Relaxed structures from a DFT study of Mo on Te's site beside a vacancy of Te across the layer in free-standing monolayer 2H-MoTe2

They can include metastable forms and reference structures, such as a clean host or a free molecule. Learned potentials proposed many of the starting structures, and made any amorphous part.

A slab (Mo37Te70, charge -1, net moment 1 μB), relaxed in HSE06:
107
Lattice="21.0747 0 0 -10.5374 18.2512 0 0 0 20" pbc="T T F"
Te 3.548 1.929 8.112
Te 17.494 1.977 8.103
Te 7.028 2.01 8.218
Te 10.528 2.018 8.209
Te 14.031 2.016 8.235
Te 5.236 5.043 8.217
Te 8.77 5.074 8.214
Te 12.282 5.077 8.208
Te 15.811 5.064 8.202
Te 0 8.12 8.184
Te 7.009 8.121 8.233
Te 10.528 8.139 8.217
Te 14.052 8.123 8.232
Te -5.267 11.145 8.237
Te 5.283 11.167 8.247
Te 8.784 11.204 8.244
Te 12.284 11.194 8.233
Te -7.029 14.225 8.248
Te -3.501 14.176 8.234
Te 0.008 14.172 8.235
Te -5.249 17.214 8.238
Te -1.746 17.213 8.226
Te 1.747 17.218 8.223
Te 5.251 17.229 8.22
Te -8.754 17.354 8.212
Te -1.691 4.866 8.344
Te 1.669 4.884 8.317
Te -3.485 8.053 8.252
Te 3.484 8.057 8.262
Te -1.754 11.127 8.255
Te 1.768 11.133 8.255
Te 3.527 14.195 8.254
Te 7.076 14.286 8.267
Te 10.538 14.299 8.256
Te 8.881 17.516 8.367
Mo 3.559 0.007 10.034
Mo 17.428 0.094 10.041
Mo 1.788 2.695 10.02
Mo 19.252 2.685 10.038
Mo 5.254 3.01 9.988
Mo 8.782 3.04 9.998
Mo 12.263 3.051 9.997
Mo 15.815 3.052 9.986
Mo 3.499 5.998 10.02
Mo 17.543 6.006 10.018
Mo 7.009 6.069 10.001
Mo 10.53 6.102 9.996
Mo 14.043 6.072 9.997
Mo -0.007 6.209 10.046
Mo -5.25 9.112 10.018
Mo -1.728 9.087 10.034
Mo 1.725 9.096 10.036
Mo 5.256 9.121 10.024
Mo 8.779 9.146 10.011
Mo 12.281 9.149 10.008
Mo -7.024 12.176 10.022
Mo -3.516 12.157 10.026
Mo 0.008 12.156 10.031
Mo 3.525 12.162 10.032
Mo 7.036 12.216 10.031
Mo 10.542 12.23 10.024
Mo -5.243 15.196 10.026
Mo -1.745 15.189 10.022
Mo 1.747 15.203 10.025
Mo 5.276 15.24 10.037
Mo -8.766 15.286 10.029
Mo 8.823 15.343 10.049
Mo -3.492 18.235 10.011
Mo 0 18.246 10.008
Mo 3.494 18.219 10.014
Mo 0.235 0.292 10.117
Mo 0.028 2.243 11.538
Te -1.702 4.863 11.734
Te 3.545 1.985 11.85
Te 7.028 2.025 11.78
Te 10.528 2.028 11.791
Te 14.032 2.034 11.763
Te 1.666 4.866 11.753
Te 5.263 5.032 11.789
Te 8.776 5.073 11.78
Te 12.279 5.077 11.783
Te 15.783 5.056 11.799
Te -3.498 8.046 11.796
Te 3.494 8.049 11.794
Te 7.02 8.106 11.789
Te 10.531 8.125 11.791
Te 14.043 8.109 11.781
Te -5.27 11.139 11.806
Te -1.759 11.133 11.806
Te 1.768 11.137 11.812
Te 5.285 11.158 11.81
Te 8.789 11.186 11.8
Te 12.286 11.178 11.801
Te -7.023 14.213 11.804
Te -3.497 14.178 11.816
Te 0.005 14.18 11.816
Te 3.517 14.196 11.81
Te 7.067 14.272 11.812
Te 10.551 14.277 11.811
Te -5.225 17.218 11.81
Te -1.742 17.226 11.801
Te 1.74 17.233 11.807
Te 5.225 17.24 11.844
Te 8.847 17.496 11.789
Te 17.48 2.027 11.873
Te -0.002 8.133 11.897
Te -8.74 17.31 11.87

A slab (Mo37Te70, charge -2), relaxed in HSE06:
107
Lattice="21.0747 0 0 -10.5374 18.2512 0 0 0 20" pbc="T T F"
Te 1.848 5.307 7.847
Te -0.004 8.208 8.026
Te 17.54 1.925 8.13
Te 10.529 2.014 8.207
Te 14.046 2.004 8.211
Te -1.67 4.841 8.154
Te 5.326 5.025 8.176
Te 15.815 5.008 8.158
Te 8.8 5.065 8.228
Te 12.301 5.059 8.204
Te -3.497 8.063 8.162
Te 3.559 8.141 8.177
Te 7.047 8.121 8.223
Te 10.556 8.127 8.208
Te 14.06 8.107 8.206
Te -5.289 11.176 8.214
Te -1.779 11.17 8.194
Te 1.757 11.181 8.177
Te 5.282 11.173 8.198
Te 8.796 11.183 8.235
Te 12.296 11.198 8.249
Te -0.03 14.207 8.204
Te 3.491 14.191 8.209
Te 7.027 14.212 8.236
Te 1.723 17.225 8.217
Te 5.22 17.203 8.202
Te 8.733 17.291 8.161
Te 6.969 2.016 8.304
Te -3.557 14.229 8.262
Te -7.075 14.289 8.301
Te 10.544 14.268 8.261
Te -1.796 17.246 8.261
Te -5.324 17.291 8.285
Te -8.867 17.457 8.486
Te 3.167 2.152 8.666
Mo 0.522 3.335 9.201
Mo 0.084 6.208 9.769
Mo 19.33 2.658 9.925
Mo 17.583 5.993 9.908
Mo 3.605 6.05 9.904
Mo -1.719 9.09 9.925
Mo 1.718 9.123 9.914
Mo 10.532 0.004 10.015
Mo 8.818 3.034 10.013
Mo 12.292 3.029 9.99
Mo 15.836 3.006 9.975
Mo 7.028 6.084 10
Mo 10.563 6.102 9.996
Mo 14.087 6.051 9.969
Mo -5.239 9.115 9.967
Mo 8.811 9.137 10.004
Mo 12.305 9.131 10
Mo 5.28 9.16 9.986
Mo -7.018 12.196 10.033
Mo -3.529 12.157 10
Mo -0.005 12.172 9.974
Mo 3.513 12.16 9.985
Mo 7.013 12.171 10.01
Mo 10.529 12.214 10.031
Mo -1.754 15.202 10.026
Mo 1.728 15.192 10
Mo 5.233 15.2 10.003
Mo 8.765 15.251 10.025
Mo 3.488 18.224 9.997
Mo 6.955 18.21 10
Mo 20.747 0.199 10.075
Mo 5.286 3.138 10.096
Mo -5.281 15.258 10.075
Mo 12.227 15.27 10.092
Mo -3.534 18.218 10.085
Mo 3.662 0.011 10.23
Mo 1.393 1.826 10.797
Te 1.69 4.708 11.332
Te -1.607 4.884 11.514
Te 15.874 5.037 11.74
Te -3.455 8.019 11.699
Te 0.019 8.036 11.715
Te 3.475 8.068 11.696
Te -1.748 11.097 11.738
Te 1.744 11.114 11.739
Te 10.562 2.029 11.801
Te 14.067 2.02 11.763
Te 17.588 1.958 11.839
Te 7.074 2.052 11.822
Te 5.259 5.141 11.823
Te 8.802 5.083 11.777
Te 12.328 5.066 11.765
Te 7.031 8.129 11.771
Te 10.561 8.118 11.791
Te 14.091 8.089 11.751
Te -5.258 11.123 11.786
Te 5.253 11.152 11.793
Te 8.776 11.163 11.795
Te 12.296 11.163 11.794
Te -7.058 14.231 11.838
Te -3.508 14.166 11.806
Te -0.005 14.163 11.795
Te 3.485 14.171 11.783
Te 7.002 14.202 11.789
Te 10.49 14.232 11.841
Te -1.731 17.223 11.823
Te 1.742 17.219 11.79
Te 5.215 17.211 11.798
Te -8.936 17.426 11.845
Te 8.681 17.266 11.87
Te -5.187 17.185 11.974
Te 3.763 1.989 12.153

A slab (Mo37Te70, charge +2), relaxed in rev-vdW-DF2:
107
Lattice="21.2289 0 0 -10.6145 18.3848 0 0 0 20" pbc="T T F"
Te 3.431 2.044 8.167
Te 10.615 2.049 8.174
Te 17.797 2.044 8.165
Te 7.042 2.053 8.174
Te 14.186 2.053 8.173
Te -1.717 5.016 8.166
Te 1.717 5.014 8.168
Te 5.283 5.093 8.175
Te 8.84 5.107 8.16
Te 12.389 5.107 8.159
Te 15.946 5.093 8.176
Te -3.53 8.137 8.172
Te 0 8.122 8.196
Te 3.53 8.136 8.173
Te 7.074 8.166 8.16
Te 10.615 8.171 8.156
Te 14.155 8.166 8.159
Te -5.313 11.232 8.174
Te -1.771 11.22 8.173
Te 1.772 11.22 8.173
Te 5.313 11.232 8.174
Te 8.849 11.239 8.159
Te 12.38 11.24 8.16
Te -7.102 14.324 8.173
Te -3.553 14.305 8.173
Te 0 14.3 8.179
Te 3.553 14.305 8.172
Te 7.103 14.323 8.173
Te 10.614 14.327 8.176
Te -5.35 17.388 8.197
Te -1.782 17.373 8.173
Te 1.781 17.373 8.172
Te 5.35 17.388 8.198
Te -8.899 17.454 8.167
Te 8.901 17.455 8.167
Mo 3.461 0.045 10.005
Mo 7.058 0.02 9.986
Mo 10.615 0.003 9.981
Mo 14.169 0.021 9.985
Mo 17.771 0.046 10.004
Mo 15.985 3.049 9.982
Mo 5.244 3.051 9.983
Mo 8.828 3.073 9.978
Mo 12.402 3.074 9.978
Mo 0 6.04 10.004
Mo -3.495 6.082 9.982
Mo 3.496 6.081 9.983
Mo 7.068 6.123 9.976
Mo 10.614 6.13 9.972
Mo 14.159 6.124 9.975
Mo -1.778 9.167 9.985
Mo 1.777 9.167 9.985
Mo 5.306 9.173 9.978
Mo 8.847 9.192 9.972
Mo 12.382 9.192 9.972
Mo 15.923 9.172 9.977
Mo 0 12.241 9.982
Mo -3.541 12.255 9.981
Mo 3.541 12.255 9.98
Mo 7.094 12.268 9.978
Mo 10.614 12.264 9.976
Mo 14.136 12.268 9.978
Mo -5.334 15.326 9.986
Mo -1.782 15.329 9.982
Mo 1.783 15.329 9.982
Mo 5.334 15.324 9.985
Mo -8.864 15.381 9.983
Mo 8.864 15.383 9.983
Mo 0.001 0.149 10.062
Mo -1.641 2.99 10.06
Mo 1.638 2.988 10.062
Mo -0.002 2.042 11.562
Te 3.463 2.05 11.844
Te 7.052 2.057 11.794
Te 10.615 2.052 11.782
Te 14.177 2.057 11.794
Te 17.766 2.05 11.844
Te -1.739 5.04 11.842
Te 1.738 5.039 11.843
Te 5.296 5.101 11.787
Te 8.844 5.112 11.789
Te 12.385 5.112 11.789
Te 15.933 5.1 11.785
Te -3.538 8.143 11.794
Te 0 8.144 11.784
Te 3.538 8.143 11.794
Te 7.08 8.167 11.788
Te 10.615 8.171 11.786
Te 14.149 8.167 11.788
Te -5.315 11.23 11.782
Te -1.773 11.224 11.792
Te 1.774 11.224 11.793
Te 5.315 11.231 11.782
Te 8.85 11.233 11.789
Te 12.379 11.234 11.789
Te -7.101 14.313 11.795
Te -3.55 14.301 11.793
Te 0 14.299 11.784
Te 3.55 14.301 11.793
Te 7.101 14.313 11.795
Te 10.614 14.312 11.786
Te -8.888 17.423 11.843
Te -5.331 17.377 11.784
Te -1.776 17.373 11.793
Te 1.777 17.373 11.793
Te 5.331 17.377 11.782
Te 8.889 17.424 11.844

A slab (Mo37Te70, charge +1, net moment 1 μB), relaxed in rev-vdW-DF2:
107
Lattice="21.2289 0 0 -10.6145 18.3848 0 0 0 20" pbc="T T F"
Te 3.495 2.013 8.131
Te 17.733 2.009 8.129
Te 7.06 2.042 8.189
Te 10.615 2.04 8.184
Te 14.169 2.042 8.188
Te -1.727 4.984 8.215
Te 1.73 4.99 8.211
Te 5.294 5.093 8.185
Te 8.844 5.109 8.174
Te 12.386 5.109 8.174
Te 15.938 5.092 8.186
Te -3.53 8.131 8.203
Te 0 8.119 8.218
Te 3.531 8.133 8.202
Te 7.075 8.176 8.183
Te 10.615 8.184 8.178
Te 14.155 8.175 8.184
Te -5.315 11.237 8.203
Te -1.771 11.207 8.207
Te 1.77 11.208 8.206
Te 5.315 11.237 8.202
Te 8.851 11.26 8.188
Te 12.379 11.26 8.189
Te -7.104 14.342 8.205
Te -3.549 14.295 8.203
Te -0.001 14.284 8.205
Te 3.547 14.295 8.201
Te 7.102 14.34 8.203
Te 10.614 14.361 8.21
Te -5.334 17.373 8.214
Te -1.776 17.358 8.192
Te 1.774 17.358 8.192
Te 5.332 17.372 8.214
Te -8.906 17.504 8.227
Te 8.899 17.499 8.22
Mo 7.071 0.006 10.003
Mo 14.156 0.005 10.002
Mo 3.518 0.058 10.028
Mo 17.712 0.055 10.028
Mo 15.964 3.049 9.988
Mo 5.266 3.052 9.988
Mo 8.84 3.071 9.989
Mo 12.39 3.07 9.989
Mo 0.003 6.055 10.025
Mo 3.518 6.073 10.003
Mo 7.075 6.125 9.988
Mo 10.615 6.135 9.985
Mo 14.155 6.124 9.989
Mo 17.713 6.071 10.004
Mo -1.769 9.153 10.017
Mo 1.77 9.154 10.016
Mo 5.306 9.177 10.002
Mo 8.847 9.204 9.992
Mo 12.383 9.204 9.993
Mo 15.924 9.176 10.003
Mo -3.54 12.248 10.01
Mo 0 12.233 10.012
Mo 3.539 12.247 10.01
Mo -7.09 12.28 10.006
Mo 7.09 12.279 10.005
Mo 10.614 12.288 10.003
Mo -5.321 15.326 10.014
Mo -1.775 15.318 10.008
Mo 1.774 15.318 10.007
Mo 5.319 15.324 10.013
Mo -8.859 15.403 10.016
Mo 8.857 15.402 10.015
Mo 0 18.382 9.997
Mo -0.011 0.234 10.116
Mo 1.746 2.919 10.051
Mo 19.483 2.907 10.051
Mo 0.001 2.173 11.56
Te 10.614 2.048 11.797
Te 7.067 2.054 11.8
Te 14.162 2.053 11.8
Te -1.741 4.996 11.835
Te 1.747 5.003 11.837
Te 5.314 5.094 11.801
Te 8.849 5.111 11.799
Te 12.381 5.111 11.799
Te 15.917 5.092 11.801
Te -3.541 8.128 11.816
Te 0.001 8.128 11.824
Te 3.542 8.13 11.815
Te 7.084 8.168 11.804
Te 10.615 8.177 11.8
Te 14.146 8.167 11.805
Te -5.318 11.231 11.809
Te -1.774 11.212 11.82
Te 1.773 11.212 11.82
Te 5.318 11.231 11.808
Te 8.852 11.247 11.811
Te 12.377 11.247 11.811
Te -7.099 14.328 11.822
Te -3.544 14.295 11.819
Te -0.001 14.29 11.813
Te 3.542 14.294 11.819
Te 7.097 14.327 11.821
Te 10.614 14.342 11.813
Te -5.308 17.372 11.815
Te -1.77 17.366 11.813
Te 1.768 17.366 11.813
Te 5.307 17.37 11.814
Te 3.519 2.046 11.87
Te 17.71 2.042 11.871
Te -8.881 17.466 11.858
Te 8.875 17.46 11.861

A slab (Mo37Te70), relaxed in rev-vdW-DF2:
107
Lattice="21.2289 0 0 -10.6145 18.3848 0 0 0 20" pbc="T T F"
Te 17.713 1.951 8.116
Te 8.778 17.431 8.117
Te 10.616 2.039 8.195
Te 14.163 2.028 8.196
Te 3.477 2.075 8.175
Te 7.06 2.051 8.207
Te 1.766 5.037 8.178
Te 5.325 5.117 8.178
Te 8.869 5.114 8.183
Te 12.416 5.106 8.191
Te 15.983 5.067 8.214
Te -3.501 8.091 8.236
Te 0.008 8.124 8.22
Te 3.536 8.153 8.209
Te 7.094 8.188 8.183
Te 10.642 8.187 8.189
Te 14.186 8.164 8.209
Te -5.313 11.231 8.227
Te -1.783 11.199 8.233
Te 1.755 11.212 8.211
Te 5.304 11.238 8.195
Te 8.861 11.264 8.19
Te 12.395 11.267 8.208
Te -3.575 14.304 8.232
Te -0.029 14.282 8.214
Te 3.512 14.284 8.198
Te 7.069 14.316 8.195
Te -7.126 14.371 8.233
Te 10.611 14.373 8.212
Te 1.743 17.348 8.198
Te 5.28 17.348 8.213
Te -5.343 17.394 8.217
Te -1.795 17.362 8.209
Te -1.645 4.889 8.306
Te -8.973 17.581 8.304
Mo 7.055 0.006 10.021
Mo 3.567 0.11 10.044
Mo 15.961 3.012 10
Mo 5.282 3.1 9.999
Mo 8.85 3.076 9.999
Mo 12.393 3.063 10.001
Mo -3.469 6.028 10.036
Mo 0.109 6.098 10.047
Mo 3.558 6.089 10.001
Mo 7.099 6.141 9.99
Mo 10.64 6.137 9.994
Mo 14.188 6.108 10.009
Mo -1.75 9.139 10.039
Mo -5.278 9.167 10.028
Mo 1.763 9.17 10.024
Mo 5.32 9.191 10
Mo 8.866 9.21 9.994
Mo 12.404 9.205 10.007
Mo -3.551 12.249 10.032
Mo -0.008 12.238 10.026
Mo 3.528 12.244 10.01
Mo -7.084 12.294 10.026
Mo 7.081 12.266 10
Mo 10.615 12.298 10.007
Mo -1.789 15.322 10.024
Mo 1.748 15.309 10.015
Mo 5.282 15.3 10.008
Mo -8.896 15.431 10.033
Mo -5.343 15.363 10.036
Mo 8.819 15.382 9.998
Mo -0.015 18.382 10.009
Mo 3.507 18.373 10.008
Mo 7.06 18.377 10.023
Mo 20.941 0.197 10.066
Mo 19.482 2.716 10.065
Mo 1.739 3.044 10.078
Mo 0.026 2.062 11.552
Te 10.614 2.049 11.809
Te 14.154 2.034 11.81
Te 7.067 2.07 11.806
Te -1.635 4.888 11.812
Te 5.345 5.128 11.814
Te 8.867 5.12 11.803
Te 12.402 5.106 11.81
Te 15.955 5.056 11.816
Te -3.51 8.092 11.835
Te 3.558 8.149 11.808
Te 7.099 8.183 11.803
Te 10.631 8.181 11.806
Te 14.168 8.157 11.819
Te -5.319 11.229 11.831
Te -1.777 11.208 11.833
Te 1.77 11.218 11.829
Te 5.313 11.232 11.809
Te 8.854 11.253 11.809
Te 12.379 11.257 11.818
Te -3.566 14.306 11.831
Te -0.019 14.289 11.829
Te 3.517 14.283 11.823
Te 7.07 14.306 11.81
Te -7.13 14.364 11.833
Te 10.588 14.354 11.814
Te 5.264 17.339 11.814
Te -1.784 17.372 11.827
Te 1.744 17.354 11.823
Te -8.966 17.589 11.809
Te 17.683 1.98 11.884
Te 3.528 2.1 11.871
Te 1.815 5.066 11.872
Te 0.022 8.14 11.858
Te -5.323 17.397 11.855
Te 8.789 17.389 11.882

A slab (Mo37Te70, charge -1, net moment 1 μB), relaxed in rev-vdW-DF2:
107
Lattice="21.2289 0 0 -10.6145 18.3848 0 0 0 20" pbc="T T F"
Te 1.86 5.368 7.842
Te -0.012 8.255 8.011
Te 17.69 1.953 8.128
Te -1.673 4.845 8.126
Te 15.938 5.045 8.144
Te 5.37 5.069 8.144
Te -3.52 8.111 8.147
Te 3.593 8.21 8.149
Te 8.795 17.415 8.13
Te 10.611 2.031 8.181
Te 14.154 2.019 8.185
Te 8.867 5.106 8.204
Te 12.395 5.098 8.179
Te 7.102 8.185 8.201
Te 10.635 8.19 8.186
Te 14.164 8.167 8.18
Te -1.796 11.245 8.172
Te -5.33 11.255 8.193
Te 1.768 11.254 8.161
Te 5.324 11.259 8.178
Te 8.861 11.269 8.212
Te 12.385 11.28 8.222
Te -3.587 14.329 8.232
Te -0.034 14.307 8.184
Te 3.515 14.294 8.188
Te 7.076 14.317 8.208
Te 10.619 14.374 8.238
Te 5.261 17.333 8.183
Te -1.817 17.374 8.239
Te 1.734 17.351 8.193
Te 7.027 2.036 8.272
Te -7.134 14.394 8.273
Te -5.377 17.421 8.257
Te -8.95 17.579 8.41
Te 3.169 2.187 8.732
Mo 0.551 3.297 9.103
Mo 0.045 6.229 9.776
Mo 17.734 6.022 9.917
Mo 3.644 6.107 9.905
Mo -1.733 9.15 9.933
Mo 1.733 9.168 9.918
Mo 10.606 0.006 10.013
Mo 20.901 0.235 10.041
Mo 19.503 2.662 9.959
Mo 15.956 3.02 9.98
Mo 8.882 3.057 10.01
Mo 12.389 3.051 9.988
Mo 7.077 6.129 10
Mo 10.643 6.147 9.995
Mo 14.191 6.099 9.97
Mo -5.278 9.176 9.968
Mo 5.32 9.229 9.989
Mo 8.876 9.209 10.005
Mo 12.399 9.201 10
Mo -3.556 12.246 10
Mo 3.539 12.247 9.987
Mo -7.075 12.29 10.031
Mo -0.012 12.254 9.976
Mo 7.068 12.268 10.013
Mo 10.609 12.304 10.03
Mo -1.778 15.311 10.024
Mo 1.74 15.304 10
Mo 5.275 15.311 10.003
Mo 8.824 15.372 10.02
Mo 3.513 18.361 9.997
Mo 7.021 18.353 10
Mo 5.342 3.167 10.094
Mo -5.326 15.372 10.066
Mo 12.314 15.411 10.083
Mo -3.578 18.366 10.081
Mo -6.966 18.374 10.221
Mo 1.364 1.891 10.889
Te 1.708 4.714 11.265
Te -1.635 4.909 11.59
Te -3.484 8.073 11.725
Te 0.016 8.08 11.741
Te 3.508 8.131 11.728
Te 10.642 2.045 11.822
Te 14.168 2.033 11.792
Te 8.869 5.122 11.799
Te 12.42 5.104 11.788
Te 15.989 5.073 11.762
Te 14.193 8.15 11.778
Te 7.086 8.19 11.795
Te 10.641 8.18 11.814
Te -5.301 11.205 11.807
Te -1.767 11.177 11.767
Te 1.755 11.188 11.76
Te 5.295 11.238 11.819
Te 8.844 11.25 11.821
Te 12.386 11.247 11.82
Te -3.543 14.271 11.827
Te -0.011 14.266 11.816
Te 3.51 14.276 11.806
Te 7.056 14.312 11.816
Te 1.752 17.346 11.812
Te 5.257 17.339 11.817
Te -1.754 17.353 11.838
Te 17.712 1.973 11.87
Te 7.136 2.071 11.85
Te 5.305 5.18 11.856
Te -7.119 14.345 11.853
Te 10.569 14.345 11.856
Te 8.767 17.405 11.874
Te -9.024 17.578 11.873
Te -5.242 17.311 11.987
Te 3.808 1.99 12.158

A slab (Mo37Te70, charge -2), relaxed in rev-vdW-DF2:
107
Lattice="21.2289 0 0 -10.6145 18.3848 0 0 0 20" pbc="T T F"
Te 1.852 5.349 7.823
Te -0.008 8.265 8.002
Te 17.679 1.947 8.113
Te -1.681 4.877 8.139
Te 15.936 5.045 8.143
Te -3.521 8.121 8.142
Te 8.801 17.42 8.132
Te 10.605 2.028 8.187
Te 14.151 2.019 8.189
Te 5.359 5.059 8.154
Te 8.86 5.1 8.207
Te 12.391 5.095 8.184
Te 3.581 8.201 8.152
Te 7.095 8.178 8.2
Te 10.631 8.186 8.189
Te 14.165 8.166 8.186
Te -5.326 11.258 8.193
Te -1.792 11.251 8.172
Te 1.769 11.264 8.153
Te 5.319 11.255 8.177
Te 8.858 11.265 8.213
Te 12.386 11.28 8.226
Te -3.581 14.333 8.238
Te -0.03 14.312 8.183
Te 3.517 14.297 8.187
Te 7.077 14.317 8.211
Te 10.618 14.374 8.238
Te 5.264 17.333 8.183
Te -1.809 17.373 8.24
Te 1.737 17.352 8.196
Te 7.017 2.027 8.283
Te -7.124 14.393 8.273
Te -5.363 17.417 8.257
Te -8.934 17.581 8.447
Te 3.184 2.169 8.664
Mo 0.526 3.352 9.187
Mo 0.079 6.257 9.775
Mo 19.478 2.682 9.936
Mo 17.719 6.042 9.916
Mo 3.621 6.097 9.903
Mo -1.73 9.157 9.929
Mo 1.725 9.189 9.913
Mo 10.609 0.002 10.017
Mo 12.384 3.048 9.991
Mo 15.954 3.019 9.979
Mo 8.877 3.053 10.015
Mo 7.075 6.127 10.001
Mo 10.638 6.142 9.997
Mo 14.189 6.095 9.972
Mo -5.274 9.182 9.97
Mo 5.315 9.225 9.987
Mo 8.87 9.204 10.005
Mo 12.397 9.199 10.001
Mo -3.552 12.248 10.001
Mo -7.068 12.289 10.032
Mo -0.005 12.261 9.974
Mo 3.538 12.25 9.984
Mo 7.063 12.264 10.011
Mo 10.605 12.303 10.03
Mo -1.768 15.313 10.027
Mo 1.742 15.305 10.001
Mo 5.274 15.312 10.003
Mo 8.823 15.369 10.022
Mo 7.016 18.35 10.001
Mo 3.514 18.36 9.999
Mo 20.907 0.205 10.065
Mo 5.322 3.152 10.098
Mo -5.318 15.371 10.072
Mo 12.323 15.388 10.086
Mo -3.564 18.348 10.088
Mo 3.689 0.003 10.226
Mo 1.396 1.843 10.813
Te 1.702 4.736 11.337
Te -1.623 4.921 11.553
Te -3.48 8.082 11.728
Te 0.02 8.096 11.744
Te 3.495 8.127 11.718
Te 10.637 2.043 11.825
Te 14.169 2.033 11.791
Te 7.124 2.064 11.849
Te 8.861 5.118 11.801
Te 12.417 5.102 11.789
Te 15.989 5.072 11.764
Te 5.292 5.175 11.848
Te 14.194 8.15 11.775
Te 7.078 8.186 11.795
Te 10.636 8.177 11.812
Te -5.297 11.207 11.809
Te -1.761 11.181 11.763
Te 1.757 11.195 11.761
Te 5.29 11.234 11.815
Te 8.84 11.247 11.818
Te 12.386 11.247 11.816
Te -3.536 14.271 11.829
Te -0.004 14.266 11.818
Te 3.512 14.276 11.806
Te 7.055 14.309 11.813
Te -1.745 17.349 11.848
Te 1.757 17.346 11.814
Te 5.26 17.34 11.819
Te 17.719 1.975 11.869
Te -7.111 14.338 11.86
Te 10.569 14.341 11.858
Te 8.757 17.4 11.889
Te -9.001 17.554 11.862
Te -5.231 17.309 11.999
Te 3.788 1.993 12.177
